Relaxed point defects in NbSb (P4/n)

Each is one defect in a periodic cell, named by the atoms that it adds and removes. Nearby atoms may have rearranged, and its site needn't be the most stable one. Unless it was free, the lattice is the bulk crystal's, which may come from another functional.

One interstitial O atom (Nb18OSb18), relaxed in r2SCAN with the lattice free:
37
Lattice="0 -0.0001 7.2425 10.4166 0 0 0 10.4166 0.0001" pbc="T T T"
Sb 5.626 2.049 0.835
Sb 10.008 3.176 0.835
Sb 3.172 5.63 0.835
Sb 2.045 10.012 0.835
Nb 2.609 2.613 0.876
Nb 9.18 5.798 0.937
Nb 5.794 6.458 0.937
Nb 9.84 9.184 0.938
Nb 6.454 9.844 0.938
Sb 7.817 7.821 2.584
Sb 8.425 0.597 2.678
Nb 3.902 0.688 2.674
Nb 0.684 1.32 2.674
Nb 4.533 3.906 2.674
Nb 1.316 4.537 2.674
Sb 7.209 4.628 2.678
Sb 0.594 7.213 2.678
Sb 4.624 8.429 2.678
O 2.609 2.613 2.984
Nb 9.106 5.888 4.431
Nb 5.884 6.532 4.431
Nb 9.75 9.11 4.431
Nb 6.528 9.754 4.431
Sb 5.748 1.995 4.506
Sb 9.886 3.23 4.506
Sb 3.226 5.752 4.506
Sb 1.991 9.89 4.506
Sb 2.609 2.613 5.283
Sb 8.34 0.332 6.318
Nb 3.977 0.518 6.304
Nb 0.514 1.244 6.304
Nb 4.703 3.981 6.304
Nb 1.24 4.707 6.304
Sb 7.294 4.893 6.318
Sb 0.328 7.298 6.318
Sb 4.889 8.344 6.318
Nb 7.817 7.821 6.499
